Relaxed crystal structures

Mn2FeRh (F-43m), relaxed in r2SCAN:
{"group": "F-43m", "cell": {"a": 6.014}, "sites": [["Mn", "4a", 0, 0, 0], ["Mn", "4c", 0.25, 0.25, 0.25], ["Fe", "4b", 0.5, 0.5, 0.5], ["Rh", "4d", 0.75, 0.75, 0.75]]}

Tc2FeRh (I-4m2), relaxed in r2SCAN:
{"group": "I-4m2", "cell": {"a": 3.817, "c": 7.449}, "sites": [["Tc", "2a", 0, 0, 0], ["Tc", "2c", 0, 0.5, 0.25], ["Fe", "2b", 0, 0, 0.5], ["Rh", "2d", 0, 0.5, 0.75]]}

Mn2CoRu (F-43m), relaxed in r2SCAN:
{"group": "F-43m", "cell": {"a": 5.953}, "sites": [["Mn", "4a", 0, 0, 0], ["Mn", "4c", 0.25, 0.25, 0.25], ["Ru", "4b", 0.5, 0.5, 0.5], ["Co", "4d", 0.75, 0.75, 0.75]]}

Tc2FeCo (F-43m), relaxed in r2SCAN:
{"group": "F-43m", "cell": {"a": 5.964}, "sites": [["Tc", "4a", 0, 0, 0], ["Tc", "4c", 0.25, 0.25, 0.25], ["Fe", "4b", 0.5, 0.5, 0.5], ["Co", "4d", 0.75, 0.75, 0.75]]}

Tc2FeCo (F-43m), no spin, relaxed in r2SCAN:
{"group": "F-43m", "cell": {"a": 5.823}, "sites": [["Tc", "4a", 0, 0, 0], ["Tc", "4c", 0.25, 0.25, 0.25], ["Fe", "4b", 0.5, 0.5, 0.5], ["Co", "4d", 0.75, 0.75, 0.75]]}

Mn2FeIr (F-43m), relaxed in r2SCAN:
{"group": "F-43m", "cell": {"a": 6.016}, "sites": [["Mn", "4a", 0, 0, 0], ["Mn", "4c", 0.25, 0.25, 0.25], ["Fe", "4b", 0.5, 0.5, 0.5], ["Ir", "4d", 0.75, 0.75, 0.75]]}
